Relaxed structures: Pm-3m TiRe(111) on P-3m1 BaMg2As2(0001)

1 cell of TiRe(111) on 1 of BaMg2As2(0001), with [1-10] along [11-20]; the film is strained by +2.0% and +2.0% in the plane and −1.7% along its normal. The learned potential PET-MAD placed the film on the substrate, for up to three pairs of terminations. DFT then relaxed up to 6 Å on each side of the interface, with the rest of the substrate held and the rest of the film rigid, and the same atoms of each slab alone.

The interface (6 As, 3 Ba, 6 Mg, 7 Re and 7 Ti atoms), relaxed in r2SCAN+rVV10:
29
Lattice="4.468 0 0 -2.234 3.8694 0 0 0 48" pbc="T T F"
Mg 2.23 1.292 7.361
As -0.003 2.58 7.938
Ba 0.002 0.005 10.135
As 2.234 1.29 12.241
Mg 0 2.58 13.039
Mg 2.234 1.29 14.937
As 0 2.58 15.735
Ba 0 0 17.852
As 2.234 1.29 19.97
Mg 0 2.58 20.768
Mg 2.234 1.29 22.665
As 0 2.58 23.464
Ba -2.232 3.868 25.556
As 2.23 1.291 27.695
Mg -0.006 2.582 28.461
Re -2.232 3.867 29.462
Ti 2.228 1.292 30.322
Re -0.006 2.582 31.144
Ti 4.465 0 32.002
Re 2.232 1.29 32.915
Ti -0.015 2.587 33.782
Re 4.434 0.018 34.657
Ti 2.2 1.308 35.535
Re -0.033 2.598 36.396
Ti 4.436 0.019 37.271
Re 2.201 1.31 38.195
Ti -0.031 2.599 39.022
Re 4.436 0.015 39.797
Ti 2.204 1.302 40.66

The slab of P-3m1 BaMg2As2(0001) alone (6 As, 3 Ba and 6 Mg atoms), relaxed in r2SCAN+rVV10:
15
Lattice="4.468 0 0 -2.234 3.8694 0 0 0 34.56" pbc="T T F"
Mg 2.23 1.292 6.788
As -0.003 2.58 7.365
Ba 0.002 0.005 9.562
As 2.234 1.29 11.668
Mg 0 2.58 12.466
Mg 2.234 1.29 14.364
As 0 2.58 15.162
Ba 0 0 17.279
As 2.234 1.29 19.397
Mg 0 2.58 20.195
Mg 2.234 1.29 22.093
As 0 2.58 22.891
Ba 0.005 0.003 24.998
As 2.239 1.287 27.194
Mg 0.003 2.578 27.772

The strained slab of Pm-3m TiRe(111) alone (7 Re and 7 Ti atoms), relaxed in r2SCAN+rVV10:
14
Lattice="4.468 0 0 -2.234 3.8694 0 0 0 24" pbc="T T F"
Re 2.233 3.865 6.535
Ti 2.233 1.286 7.162
Re -0.002 2.576 7.72
Ti -2.23 3.862 8.899
Re 2.238 1.283 9.716
Ti 0.009 2.57 10.601
Re 2.232 3.865 11.486
Ti 2.232 1.286 12.365
Re -0.001 2.576 13.226
Ti 2.234 3.867 14.101
Re 2.234 1.288 15.025
Ti 0.001 2.577 15.852
Re 2.234 3.862 16.627
Ti 2.236 1.28 17.49

The interface (6 As, 3 Ba, 6 Mg, 7 Re and 7 Ti atoms), relaxed in r2SCAN+rVV10:
29
Lattice="4.468 0 0 -2.234 3.8694 0 0 0 48" pbc="T T F"
Mg 2.23 1.292 7.351
As -0.003 2.58 7.928
Ba 0.002 0.005 10.125
As 2.234 1.29 12.231
Mg 0 2.58 13.029
Mg 2.234 1.29 14.927
As 0 2.58 15.725
Ba 0 0 17.842
As 2.234 1.29 19.96
Mg 0 2.58 20.758
Mg 2.234 1.29 22.655
As 0 2.58 23.454
Ba 0.002 0.002 25.528
As 2.217 1.303 27.738
Mg -0.011 2.593 28.482
Ti 0 0.011 29.695
Re 2.24 1.298 30.373
Ti 0.001 2.591 31.359
Re -0.004 0.015 32.156
Ti 2.232 1.303 33.092
Re -0.008 2.595 33.957
Ti 4.449 0.023 34.808
Re 2.215 1.313 35.687
Ti -0.018 2.604 36.566
Re 4.452 0.025 37.455
Ti 2.218 1.314 38.28
Re -0.02 2.603 39.407
Ti 4.452 0.023 40.013
Re 2.219 1.312 40.659

The strained slab of Pm-3m TiRe(111) alone (7 Re and 7 Ti atoms), relaxed in r2SCAN+rVV10:
14
Lattice="4.468 0 0 -2.234 3.8694 0 0 0 24" pbc="T T F"
Ti -2.216 3.864 6.552
Re 2.235 1.295 7.336
Ti -0.001 2.585 8.125
Re 4.456 0.012 8.997
Ti 2.221 1.303 9.888
Re -0.015 2.594 10.752
Ti 4.446 0.018 11.637
Re 2.211 1.308 12.515
Ti -0.021 2.599 13.395
Re 4.448 0.021 14.284
Ti 2.214 1.31 15.109
Re -0.024 2.598 16.236
Ti 4.448 0.018 16.841
Re 2.215 1.308 17.488
